Relaxed structures from a DFT study of the gas-phase insertion WCl5 + SiCl2 → W(SiCl3)Cl4

They can include metastable forms and fragments. Learned potentials proposed many of the starting structures.

A free molecule (7 Cl, 1 Si and 1 W atoms, doublet), relaxed in ωB97X-D3(BJ):
9
pbc="F F F"
W 0.699 0.198 -0.828
Cl 0.536 -2.072 -1.053
Cl 0.119 0.411 -2.986
Cl 2.903 0.44 -0.532
Cl -0.024 2.337 -0.465
Cl -2.254 1.125 1.714
Si -0.989 -0.251 0.951
Cl -1.855 -2.043 1.293
Cl 0.866 -0.145 1.906

The reactants' complex (7 Cl, 1 Si and 1 W atoms, doublet), relaxed in ωB97X-D3(BJ):
9
pbc="F F F"
W 0.859 -0.404 -0.358
Cl 0.908 1.313 -1.831
Cl 3.015 -0.212 0.262
Cl 0.274 -1.816 1.292
Cl -1.575 -0.434 -0.889
Cl 1.274 -2.004 -1.887
Cl -2.968 0.649 1.864
Si -1.953 1.55 0.289
Cl 0.167 1.359 1.259
